Relaxed surfaces of NaSr7Ge8O24 (Pm-3m)

Miller indices refer to the conventional cell with roughly a = 7.6 Å. A slab's termination, or an adsorbate's site, needn't be the most stable one. Unless it was free, the lattice is the bulk crystal's, which may come from another functional.

A (110) slab (16 Ge, 2 Na, 48 O and 14 Sr atoms), relaxed in r2SCAN with the first 32 atoms held:
80
Lattice="7.5888 0 0 0 10.7322 0 0 0 26.1207" pbc="T T F"
Sr 0 0 11.714
Sr 3.794 0 11.714
O 0 2.661 11.714
Ge 1.88 2.707 11.714
O 3.794 2.682 11.714
Ge 5.709 2.707 11.714
Na 0 5.366 11.714
Sr 3.794 5.366 11.714
Ge 1.88 8.025 11.714
Ge 5.709 8.025 11.714
O 0 8.071 11.714
O 3.794 8.05 11.714
O 1.898 1.341 13.055
O 5.691 1.341 13.055
O 1.913 4.014 13.066
O 5.676 4.014 13.066
O 1.913 6.719 13.066
O 5.676 6.719 13.066
O 1.898 9.391 13.055
O 5.691 9.391 13.055
O 0 0 14.375
Ge 1.88 0 14.421
O 3.794 0 14.395
Ge 5.709 0 14.421
Sr 0 2.683 14.397
Sr 3.794 2.683 14.397
O 0 5.366 14.419
Ge 1.88 5.366 14.372
O 3.794 5.366 14.398
Ge 5.709 5.366 14.372
Sr 0 8.049 14.397
Sr 3.794 8.049 14.397
Sr 3.786 3.392 6.859
O 2.107 1.683 7.088
O 1.908 4.635 7.573
O 2.023 9.4 7.571
O 5.547 2.043 7.694
O 4.968 5.314 7.839
Ge 2.071 0.303 8.144
O 5.727 9.946 8.139
Sr 0.203 2.716 8.27
Ge 5.253 0.756 8.812
Sr 0.065 8.693 8.905
Sr 3.816 8.418 8.964
Ge 1.688 5.222 9.142
O 7.579 5.745 9.139
O 3.536 0.444 9.215
O 0.709 0.595 9.238
Ge 5.852 5.403 9.273
O 2.373 6.533 10.027
O 1.861 3.745 10.189
O 5.454 6.822 10.235
O 5.764 1.327 10.438
O 5.701 4.087 10.414
O 1.913 9.218 10.431
O 5.7 9.413 10.562
O 1.971 3.958 15.625
O 5.674 9.403 15.594
O 1.897 1.215 15.68
O 5.616 4.036 15.731
O 2.027 6.687 15.677
O 5.618 6.849 15.921
O 1.706 9.339 15.923
O 5.579 1.396 16.084
Na 7.547 0.076 16.83
Ge 5.988 2.865 17.03
Ge 1.784 7.879 16.952
Sr 3.763 10.645 17.129
O 0.143 2.457 17.19
Ge 1.772 3.209 17.236
Sr 3.905 5.417 17.431
Ge 6.043 7.723 17.473
O 3.201 2.306 17.592
O 0.263 7.467 17.712
O 5.879 9.423 17.842
O 3.21 8.019 17.851
O 1.728 4.556 18.346
O 5.604 3.665 18.484
O 5.54 6.648 18.724
Sr 7.291 5.228 19.24

A (110) slab (16 Ge, 2 Na, 48 O and 14 Sr atoms), relaxed in r2SCAN with the first 40 atoms held:
80
Lattice="7.5888 0 0 0 10.7322 0 0 0 24.7913" pbc="T T F"
O 0 0 10.361
Ge 1.88 0 10.407
O 3.794 0 10.382
Ge 5.709 0 10.407
Sr 0 2.683 10.383
Sr 3.794 2.683 10.383
O 0 5.366 10.405
Ge 1.88 5.366 10.359
O 3.794 5.366 10.384
Ge 5.709 5.366 10.359
Sr 0 8.049 10.383
Sr 3.794 8.049 10.383
O 1.913 1.352 11.714
O 5.676 1.352 11.714
O 1.898 4.025 11.725
O 5.691 4.025 11.725
O 1.898 6.707 11.725
O 5.691 6.707 11.725
O 1.913 9.38 11.714
O 5.676 9.38 11.714
Na 0 0 13.066
Sr 3.794 0 13.066
O 0 2.705 13.066
Ge 1.88 2.659 13.066
O 3.794 2.684 13.066
Ge 5.709 2.659 13.066
Sr 0 5.366 13.066
Sr 3.794 5.366 13.066
O 0 8.027 13.066
O 3.794 8.048 13.066
Ge 1.88 8.073 13.066
Ge 5.709 8.073 13.066
O 1.913 1.352 14.419
O 5.676 1.352 14.419
O 1.898 4.025 14.407
O 5.691 4.025 14.407
O 1.898 6.707 14.407
O 5.691 6.707 14.407
O 1.913 9.38 14.419
O 5.676 9.38 14.419
O 0 2.579 7.312
O 3.794 2.695 7.3
O 3.794 8.037 7.3
O 0 8.154 7.312
Ge 1.873 2.707 7.625
Ge 5.716 2.707 7.625
Ge 1.873 8.026 7.625
Ge 5.716 8.026 7.625
Sr 0 0 7.821
Sr 3.794 0 7.833
Sr 3.794 5.366 7.803
Na 0 5.366 8.032
O 1.907 1.292 8.91
O 5.682 1.292 8.91
O 1.901 4.065 8.903
O 5.688 4.065 8.903
O 1.901 6.667 8.903
O 5.688 6.667 8.903
O 1.907 9.44 8.91
O 5.682 9.44 8.91
O 0 0 15.622
Ge 1.863 0 15.571
O 3.794 0 15.621
Ge 5.726 0 15.571
O 0 5.366 15.662
O 3.794 5.366 15.665
Ge 1.899 5.366 15.94
Ge 5.689 5.366 15.94
Sr 0 2.735 16.054
Sr 3.794 2.719 16.089
Sr 0 7.997 16.054
Sr 3.794 8.013 16.089
O 1.895 3.914 16.968
O 5.694 3.914 16.968
O 1.895 6.819 16.968
O 5.694 6.819 16.968
O 1.902 0.722 17.337
O 5.687 0.722 17.337
O 1.902 10.01 17.337
O 5.687 10.01 17.337

A (211) slab (32 Ge, 4 Na, 96 O and 28 Sr atoms), relaxed in r2SCAN with the first 48 atoms held:
160
Lattice="10.7322 0 0 0 13.1442 0 0 0 27.7992" pbc="T T F"
O 1.352 8.763 12.335
O 9.38 8.763 12.335
O 1.341 2.191 12.355
O 4.014 2.209 12.36
O 6.719 2.209 12.36
O 9.391 2.191 12.355
O 4.025 8.762 12.353
O 6.707 8.762 12.353
Ge 2.707 1.085 13.114
Ge 8.025 1.085 13.114
O 0 4.38 13.129
Sr 2.683 4.381 13.128
O 5.366 4.382 13.127
Sr 8.049 4.381 13.128
Ge 2.659 7.677 13.142
Ge 8.073 7.677 13.142
O 5.366 10.936 13.141
O 0 10.971 13.115
Sr 2.683 10.954 13.128
Sr 8.049 10.954 13.128
O 1.341 0.001 13.903
O 4.014 0 13.921
O 6.719 0 13.921
O 9.391 0.001 13.903
O 1.352 6.554 13.896
O 4.025 6.572 13.901
O 6.707 6.572 13.901
O 9.38 6.554 13.896
Ge 5.366 12.059 14.649
Sr 0 2.191 14.677
O 2.682 2.191 14.677
Sr 5.366 2.191 14.677
O 8.05 2.191 14.677
Ge 0 5.507 14.677
Ge 5.366 5.467 14.705
Na 0 8.763 14.677
O 2.705 8.763 14.677
Sr 5.366 8.763 14.677
O 8.027 8.763 14.677
Ge 0 12.019 14.677
O 4.014 4.381 15.433
O 6.719 4.381 15.433
O 1.341 4.38 15.451
O 9.391 4.38 15.451
O 1.352 10.971 15.458
O 4.025 10.954 15.453
O 6.707 10.954 15.453
O 9.38 10.971 15.458
O 0.142 1.869 7.233
O 5.298 8.396 7.204
O 10.644 8.53 7.337
O 5.362 1.965 7.353
O 4.032 9.022 7.449
Na 0.528 4.011 7.876
Sr 5.348 4.216 8.284
Sr 10.692 10.81 8.337
Sr 5.344 10.965 8.432
O 2.76 4.223 8.596
O 7.892 4.228 8.618
O 8.021 10.832 8.599
O 2.597 10.886 8.607
Ge 0.003 1.029 8.665
Ge 5.354 1.017 8.741
Ge 0.019 7.519 8.672
Ge 5.399 7.521 8.764
O 6.859 6.659 9.023
O 9.368 0.006 9.127
O 1.454 6.62 9.137
O 3.98 13.138 9.12
O 4.098 6.488 9.186
O 6.709 13.13 9.152
O 9.427 6.549 9.28
O 1.312 13.141 9.261
Ge 2.643 5.374 9.949
Ge 8.11 5.392 9.939
O 5.409 8.841 9.935
Sr 8.066 2.209 10.041
O 10.719 2.241 10.018
O 5.357 2.287 10.017
O 0.029 8.8 10.012
Sr 2.697 8.793 9.991
Ge 2.679 12.026 9.992
Ge 8.032 12.007 9.964
Sr 2.667 2.205 10.069
Sr 8.094 8.791 10.076
O 6.637 4.45 10.825
O 4.063 10.937 10.781
O 6.705 10.947 10.847
O 9.438 10.96 10.807
O 1.317 4.419 10.873
O 4.01 4.393 10.886
O 9.336 4.38 10.922
O 1.342 10.956 10.87
O 8.086 0.004 11.52
O 2.692 6.596 11.531
O 8.012 6.592 11.535
O 2.691 13.141 11.543
Ge 5.356 3.286 11.598
Ge 10.719 3.322 11.559
Sr 0.004 6.54 11.623
Ge 0.014 9.864 11.621
Ge 5.373 9.923 11.614
Sr 10.726 13.113 11.618
Sr 5.352 6.522 11.668
Na 5.379 13.075 11.707
Sr 2.681 0.041 16.173
Sr 8.053 0.035 16.168
Ge 2.701 3.249 16.204
Ge 8.036 3.249 16.18
Sr 2.71 6.577 16.168
Sr 8.015 6.602 16.172
Ge 8.073 9.812 16.179
Ge 2.682 9.854 16.163
O 5.376 13.135 16.313
O 10.722 13.13 16.324
O 5.394 6.524 16.379
O 10.65 6.484 16.471
O 3.979 2.125 16.954
O 1.357 2.188 16.971
O 6.752 2.197 16.971
O 9.345 2.205 17.005
O 3.964 8.722 16.958
O 9.347 8.703 16.954
O 1.393 8.809 17.015
O 6.711 8.752 16.95
Na 5.22 4.165 17.481
Ge 0.099 7.82 17.715
Sr 10.728 10.947 17.72
Sr 5.38 10.961 17.713
Sr 0.059 4.27 17.762
O 2.716 4.329 17.764
Ge 5.326 7.78 17.823
O 2.715 10.899 17.778
O 8.065 10.876 17.809
Ge 0.031 1.148 17.889
Ge 5.366 1.202 17.851
O 8.147 4.442 17.872
O 6.737 0.025 18.642
O 1.398 6.57 18.645
O 1.359 13.133 18.641
O 4.064 13.138 18.726
O 9.421 13.116 18.681
O 4.143 6.588 18.757
O 7.047 6.788 18.782
Ge 2.771 5.54 19.115
Ge 2.7 12.113 19.14
Ge 8.051 12.117 19.14
O 10.727 2.297 19.244
O 5.391 2.356 19.201
O 10.497 8.589 19.247
O 5.361 8.916 19.202
Ge 7.502 5.242 19.289
Sr 8.051 2.177 19.408
Sr 2.803 2.341 19.486
Sr 2.787 8.86 19.485
Sr 7.983 8.966 19.556
O 2.692 4.567 20.481
O 2.619 11.09 20.472
O 8.019 11.184 20.533
O 7.773 4.388 20.675

A (100) slab (16 Ge, 2 Na, 48 O and 14 Sr atoms), relaxed in r2SCAN with the first 40 atoms held:
80
Lattice="7.5888 0 0 0 7.5888 0 0 0 28.6959" pbc="T T F"
Na 0 0 11.494
Sr 3.794 0 11.494
O 1.913 1.913 11.494
O 5.676 1.913 11.494
Sr 0 3.794 11.494
Sr 3.794 3.794 11.494
O 1.913 5.676 11.494
O 5.676 5.676 11.494
O 1.913 0 13.407
O 5.676 0 13.407
O 0 1.913 13.407
Ge 1.88 1.88 13.374
O 3.794 1.898 13.393
Ge 5.709 1.88 13.374
O 1.898 3.794 13.393
O 5.691 3.794 13.393
O 0 5.676 13.407
Ge 1.88 5.709 13.374
O 3.794 5.691 13.393
Ge 5.709 5.709 13.374
Sr 0 0 15.289
Sr 3.794 0 15.289
O 1.898 1.898 15.289
O 5.691 1.898 15.289
Sr 0 3.794 15.289
Sr 3.794 3.794 15.289
O 1.898 5.691 15.289
O 5.691 5.691 15.289
O 1.913 0 17.171
O 5.676 0 17.171
O 0 1.913 17.171
Ge 1.88 1.88 17.203
O 3.794 1.898 17.185
Ge 5.709 1.88 17.203
O 1.898 3.794 17.185
O 5.691 3.794 17.185
O 0 5.676 17.171
Ge 1.88 5.709 17.203
O 3.794 5.691 17.185
Ge 5.709 5.709 17.203
O 1.895 1.895 7.701
O 5.694 1.895 7.701
O 1.895 5.694 7.701
O 5.694 5.694 7.701
Sr 3.794 0 7.829
Sr 0 3.794 7.829
Sr 3.794 3.794 7.848
Sr 0 0 7.865
O 1.914 0 9.596
O 5.674 0 9.596
O 0 1.915 9.596
Ge 1.882 1.882 9.581
O 3.795 1.899 9.603
Ge 5.706 1.882 9.581
O 1.899 3.794 9.603
O 5.69 3.794 9.603
O 0 5.674 9.596
Ge 1.882 5.706 9.581
O 3.794 5.69 9.603
Ge 5.706 5.706 9.581
Na 0 0 18.728
Sr 3.795 0 19.118
O 1.827 1.791 19.09
O 5.798 1.827 19.09
Sr 0 3.794 19.118
O 1.79 5.761 19.09
O 5.761 5.799 19.09
Sr 3.794 3.794 19.363
Ge 5.74 1.598 20.904
Ge 1.598 1.849 20.904
Ge 5.991 5.74 20.904
Ge 1.849 5.991 20.904
O 4.061 1.905 21.078
O 1.906 3.528 21.079
O 5.683 4.061 21.078
O 3.528 5.684 21.079
O 1.944 0.182 21.255
O 7.407 1.945 21.255
O 0.182 5.644 21.255
O 5.645 7.407 21.255

A (221) slab (40 Ge, 5 Na, 120 O and 35 Sr atoms), relaxed in r2SCAN with the first 80 atoms held:
200
Lattice="10.7322 0 0 5.3661 16.0983 0 0 0 27.434" pbc="T T F"
O 1.341 3.13 11.511
O 4.014 3.112 11.517
O 6.719 3.112 11.517
O 9.391 3.13 11.511
Ge 2.707 7.139 11.506
Ge 8.025 7.139 11.506
O 4.014 11.168 11.496
O 6.719 11.168 11.496
O 9.391 11.178 11.512
O 12.073 11.178 11.512
Ge 5.366 15.18 11.529
Ge 10.732 15.196 11.483
Sr 2.683 0.894 12.144
O 5.366 0.894 12.145
Sr 8.049 0.894 12.144
O 10.732 0.895 12.143
Sr 5.366 8.944 12.144
O 8.05 8.944 12.144
Sr 10.732 8.944 12.144
O 13.414 8.944 12.144
Ge 5.366 2.707 12.759
Ge 10.732 2.691 12.805
O 4.014 6.719 12.792
O 6.719 6.719 12.792
O 9.391 6.709 12.776
O 12.073 6.709 12.776
Ge 8.025 10.748 12.782
Ge 13.44 10.748 12.782
O 6.719 14.775 12.771
O 9.391 14.757 12.777
O 12.073 14.757 12.777
O 14.746 14.775 12.771
Sr 2.683 4.472 13.409
O 5.366 4.464 13.429
Sr 8.049 4.472 13.409
O 10.732 4.479 13.388
Na 5.366 12.521 13.409
O 8.071 12.521 13.409
Sr 10.732 12.521 13.409
O 13.393 12.521 13.409
O 1.352 2.225 14.026
O 4.025 2.235 14.042
O 6.707 2.235 14.042
O 9.38 2.225 14.026
Ge 5.366 6.252 14.013
O 4.014 10.267 14.046
O 6.719 10.267 14.046
O 9.391 10.284 14.04
O 12.073 10.284 14.04
Ge 8.025 14.293 14.035
Ge 13.44 14.293 14.035
Ge 10.732 6.236 14.058
Sr 0 0 14.674
O 2.684 0 14.674
Sr 5.366 0 14.674
O 8.048 0 14.674
Sr 2.683 8.049 14.674
O 5.366 8.049 14.675
Sr 8.049 8.049 14.674
O 10.732 8.05 14.672
Ge 2.659 1.805 15.312
Ge 8.073 1.805 15.312
O 4.025 5.814 15.307
O 6.707 5.814 15.307
O 9.38 5.831 15.301
O 12.085 5.831 15.301
Ge 10.732 9.846 15.335
Ge 5.366 9.862 15.289
O 6.719 13.873 15.321
O 9.391 13.863 15.306
O 12.073 13.863 15.306
O 14.746 13.873 15.321
O 2.705 3.577 15.938
Sr 5.366 3.577 15.938
O 8.027 3.577 15.938
Na 10.732 3.577 15.938
Sr 8.049 11.627 15.938
O 10.732 11.634 15.918
Sr 13.415 11.627 15.938
O 5.366 11.619 15.959
Na 10.732 12.575 5.629
O 8.636 12.609 6.274
O 12.828 12.609 6.274
O 10.732 5.968 7.17
O 5.366 5.983 7.39
O 9.215 8.813 7.489
O 12.25 8.813 7.489
O 4.692 0.523 7.59
O 6.04 0.523 7.59
O 4.009 8.499 7.887
O 6.724 8.499 7.887
Ge 8.257 12.874 7.869
Ge 13.207 12.874 7.869
O 7.885 14.792 7.941
O 13.579 14.792 7.941
Ge 10.732 4.574 8.065
Sr 2.604 6.717 8.131
Sr 8.129 6.717 8.131
Ge 10.732 9.091 8.091
Ge 5.366 4.634 8.33
Sr 5.366 14.221 8.315
O 1.368 3.92 8.838
O 9.364 3.92 8.838
O 6.801 12.357 8.778
O 14.663 12.357 8.778
O 3.971 3.811 8.864
O 6.761 3.811 8.864
Ge 5.366 8.315 8.942
O 9.361 12.271 9.092
O 12.104 12.271 9.092
Ge 8.16 16.031 9.15
Ge 13.304 16.031 9.15
O 2.602 1.677 9.434
O 8.13 1.677 9.434
Sr 8.024 9.856 9.545
Sr 13.441 9.856 9.545
O 10.732 10.027 9.575
Sr 5.366 1.729 9.653
O 5.366 10.028 9.668
Sr 10.732 1.808 9.782
O 6.644 15.637 10.129
O 14.821 15.637 10.129
O 4.116 7.514 10.231
O 6.616 7.514 10.231
O 9.26 7.516 10.228
O 12.204 7.516 10.228
Ge 2.725 3.608 10.311
Ge 8.007 3.608 10.311
Ge 10.732 11.771 10.253
O 9.388 15.63 10.3
O 12.076 15.63 10.3
Ge 5.366 11.65 10.366
O 2.688 5.3 10.78
O 8.044 5.3 10.78
O 5.366 13.427 10.791
Sr 10.732 5.609 11.001
Sr 8.065 13.342 11.039
Sr 13.4 13.342 11.039
O 10.732 13.429 11.023
Na 5.366 5.634 11.211
Ge 2.655 5.355 16.533
Ge 8.078 5.355 16.533
Ge 5.366 13.404 16.516
Ge 10.732 13.401 16.54
O 1.342 1.376 16.582
O 4.03 1.397 16.586
O 6.702 1.397 16.586
O 9.39 1.376 16.582
O 4.027 9.43 16.584
O 6.706 9.43 16.584
O 9.37 9.417 16.573
O 12.095 9.417 16.573
O 2.69 7.099 17.127
O 8.042 7.099 17.127
O 5.366 15.153 17.111
O 10.732 15.179 17.081
Sr 5.366 7.221 17.186
Sr 10.732 7.232 17.213
Sr 8.045 15.258 17.199
Sr 13.42 15.258 17.199
Ge 5.366 0.798 17.886
Ge 10.732 0.857 17.869
O 3.967 4.959 17.938
O 6.765 4.959 17.938
O 9.305 4.965 17.947
O 12.159 4.965 17.947
Ge 8.085 8.907 17.893
Ge 13.379 8.907 17.893
O 9.434 13.08 17.902
O 12.03 13.08 17.902
O 6.653 13.031 17.967
O 14.812 13.031 17.967
Sr 2.682 2.354 18.571
Sr 8.051 2.354 18.571
Na 10.732 10.191 18.62
Sr 5.366 10.419 18.555
O 8.013 10.762 18.612
O 13.452 10.762 18.612
O 5.366 2.712 18.696
O 10.732 2.687 18.701
Ge 5.366 4.445 18.916
Ge 10.732 4.421 18.851
Ge 8.092 12.473 18.901
Ge 13.373 12.473 18.901
O 4.05 0.339 19.026
O 6.682 0.339 19.026
O 1.312 0.354 19.012
O 9.421 0.354 19.012
O 3.979 8.415 19.027
O 6.754 8.415 19.027
O 9.356 8.376 19.049
O 12.108 8.376 19.049
Sr 5.366 14.532 19.727
Sr 2.672 6.462 19.756
Sr 8.06 6.462 19.756
Sr 10.732 14.476 19.775
O 10.732 5.29 20.311
O 5.366 5.327 20.362
O 8.139 13.338 20.356
O 13.325 13.338 20.356
